Relaxed structures from a DFT study of atomic F on the Pd(100) surface; 1.6 F atoms/nm²

They can include metastable forms, forms that only their symmetry keeps from distorting, and reference structures, such as a clean host or a free molecule. Many lattices were held, and may come from another functional. Learned potentials proposed many of the starting structures, and made any amorphous part.

A slab (1 F and 48 Pd atoms), relaxed in rev-vdW-DF2 with the first 16 atoms held:
49
Lattice="7.8173 0 0 0 7.8173 0 0 0 23.3" pbc="T T F"
Pd 0 0 5.5
Pd 3.909 0 5.5
Pd 1.954 1.954 5.5
Pd 5.863 1.954 5.5
Pd 0 3.909 5.5
Pd 3.909 3.909 5.5
Pd 1.954 5.863 5.5
Pd 5.863 5.863 5.5
Pd 1.954 0 7.454
Pd 5.863 0 7.454
Pd 0 1.954 7.454
Pd 3.909 1.954 7.454
Pd 1.954 3.909 7.454
Pd 5.863 3.909 7.454
Pd 0 5.863 7.454
Pd 3.909 5.863 7.454
Pd 0 0 9.403
Pd 3.909 0 9.398
Pd 1.956 1.952 9.401
Pd 5.861 1.952 9.401
Pd 0 3.909 9.397
Pd 3.909 3.909 9.403
Pd 1.956 5.865 9.401
Pd 5.861 5.865 9.401
Pd 0 1.951 11.349
Pd 1.958 3.909 11.349
Pd 5.86 3.909 11.349
Pd 0 5.866 11.349
Pd 1.951 0 11.361
Pd 5.867 0 11.36
Pd 3.909 1.958 11.36
Pd 3.909 5.86 11.361
Pd 0 0 13.333
Pd 3.909 0.001 13.3
Pd 1.948 1.961 13.298
Pd 5.869 1.961 13.298
Pd 0 3.909 13.276
Pd 3.909 3.909 13.333
Pd 1.948 5.857 13.298
Pd 5.869 5.857 13.297
Pd 1.902 0 15.24
Pd 5.917 0 15.24
Pd 0.001 1.989 15.243
Pd 3.908 2.008 15.24
Pd 1.921 3.91 15.243
Pd 5.897 3.91 15.243
Pd 0 5.83 15.243
Pd 3.909 5.812 15.24
F 3.918 0.01 16.542

A slab (1 F and 48 Pd atoms), relaxed in rev-vdW-DF2 with the first 16 atoms held:
49
Lattice="7.8173 0 0 0 7.8173 0 0 0 23.3" pbc="T T F"
Pd 0 0 5.5
Pd 3.909 0 5.5
Pd 1.954 1.954 5.5
Pd 5.863 1.954 5.5
Pd 0 3.909 5.5
Pd 3.909 3.909 5.5
Pd 1.954 5.863 5.5
Pd 5.863 5.863 5.5
Pd 1.954 0 7.454
Pd 5.863 0 7.454
Pd 0 1.954 7.454
Pd 3.909 1.954 7.454
Pd 1.954 3.909 7.454
Pd 5.863 3.909 7.454
Pd 0 5.863 7.454
Pd 3.909 5.863 7.454
Pd 0.002 0.002 9.398
Pd 3.909 0.001 9.403
Pd 1.953 1.953 9.397
Pd 5.864 1.955 9.402
Pd 0.001 3.909 9.403
Pd 3.909 3.908 9.402
Pd 1.955 5.863 9.402
Pd 5.863 5.863 9.401
Pd 1.952 0.005 11.36
Pd 5.866 0.003 11.354
Pd 0.005 1.952 11.36
Pd 3.908 1.955 11.356
Pd 1.955 3.908 11.356
Pd 5.868 3.906 11.355
Pd 0.003 5.866 11.354
Pd 3.906 5.867 11.355
Pd 0.006 0.005 13.318
Pd 3.902 0.002 13.305
Pd 1.951 1.951 13.322
Pd 5.878 1.957 13.307
Pd 0.002 3.902 13.305
Pd 3.91 3.91 13.291
Pd 1.958 5.878 13.307
Pd 5.865 5.864 13.286
Pd 3.928 1.967 15.226
Pd 1.967 3.928 15.226
Pd 5.849 3.93 15.235
Pd 3.93 5.848 15.236
Pd 7.805 5.852 15.226
Pd 5.852 7.805 15.225
Pd 7.759 2.008 15.288
Pd 2.01 7.759 15.288
F 1.007 1.005 16.826

A slab (1 F and 48 Pd atoms), relaxed in rev-vdW-DF2 with the first 16 atoms held:
49
Lattice="7.8173 0 0 0 7.8173 0 0 0 23.3" pbc="T T F"
Pd 0 0 5.5
Pd 3.909 0 5.5
Pd 1.954 1.954 5.5
Pd 5.863 1.954 5.5
Pd 0 3.909 5.5
Pd 3.909 3.909 5.5
Pd 1.954 5.863 5.5
Pd 5.863 5.863 5.5
Pd 1.954 0 7.454
Pd 5.863 0 7.454
Pd 0 1.954 7.454
Pd 3.909 1.954 7.454
Pd 1.954 3.909 7.454
Pd 5.863 3.909 7.454
Pd 0 5.863 7.454
Pd 3.909 5.863 7.454
Pd 0 0 9.398
Pd 3.909 0 9.403
Pd 1.958 1.945 9.405
Pd 5.859 1.945 9.405
Pd 0 3.909 9.405
Pd 3.909 3.908 9.391
Pd 1.959 5.872 9.405
Pd 5.859 5.872 9.405
Pd 0 1.932 11.347
Pd 1.958 3.908 11.33
Pd 5.86 3.908 11.331
Pd 0 5.884 11.348
Pd 1.987 0 11.388
Pd 5.829 0 11.391
Pd 3.909 1.927 11.359
Pd 3.91 5.889 11.36
Pd 3.909 3.907 13.248
Pd 7.815 -0.001 13.313
Pd 1.976 1.963 13.273
Pd 5.844 1.966 13.276
Pd 0.002 3.907 13.261
Pd 5.844 5.849 13.276
Pd 1.976 5.852 13.273
F 3.904 -0.001 13.931
Pd 2.05 0 15.196
Pd 0.007 2.026 15.19
Pd 1.939 3.907 15.228
Pd 5.883 3.906 15.231
Pd 0.005 5.787 15.188
Pd 5.746 7.816 15.185
Pd 3.909 2.119 15.291
Pd 3.91 5.694 15.292
Pd 7.798 7.814 16.802
